Relaxed surfaces of SiO2 (P3121)

Miller indices refer to the conventional cell with roughly a = 4.9 Å, c = 5.4 Å. A slab's termination, or an adsorbate's site, needn't be the most stable one. Unless it was free, the lattice is the bulk crystal's, which may come from another functional.

A (10-11) slab (24 O and 12 Si atoms), relaxed in r2SCAN with the first 16 atoms held:
36
Lattice="4.9243 0 0 2.4622 6.8964 0 0 0 26.3669" pbc="T T F"
Si 3.769 0.223 11.052
O 5.708 3.164 11.274
O 2.765 1.447 11.379
Si 4.774 4.462 11.508
O 0.303 0.58 11.637
O 5.708 5.759 11.741
Si 1.306 1.804 11.964
O 3.837 4.259 12.804
O 1.375 2.027 13.563
Si 3.769 4.482 14.403
O 3.246 0.527 14.625
O 2.765 5.706 14.73
Si 2.312 1.824 14.859
O 5.228 4.839 14.988
O 3.246 3.122 15.093
Si 6.231 6.063 15.315
O 5.326 1.438 7.193
O 3.384 5.813 7.99
O 2.684 3.225 8.057
Si 1.205 2.566 8.152
O 5.189 3.873 8.222
Si 0.346 0.349 8.466
Si 3.707 4.356 8.63
O 1.282 1.408 9.322
O 3.964 0.065 9.413
O 3.75 4.576 10.241
O 1.288 1.71 16.126
O 3.744 4.878 17.045
O 6.426 6.221 16.954
Si 1.245 1.93 17.737
Si 2.808 5.937 17.901
O 2.727 2.413 18.145
Si 3.667 3.72 18.215
O 5.147 3.061 18.31
O 0.921 0.473 18.377
O 2.864 4.848 19.174
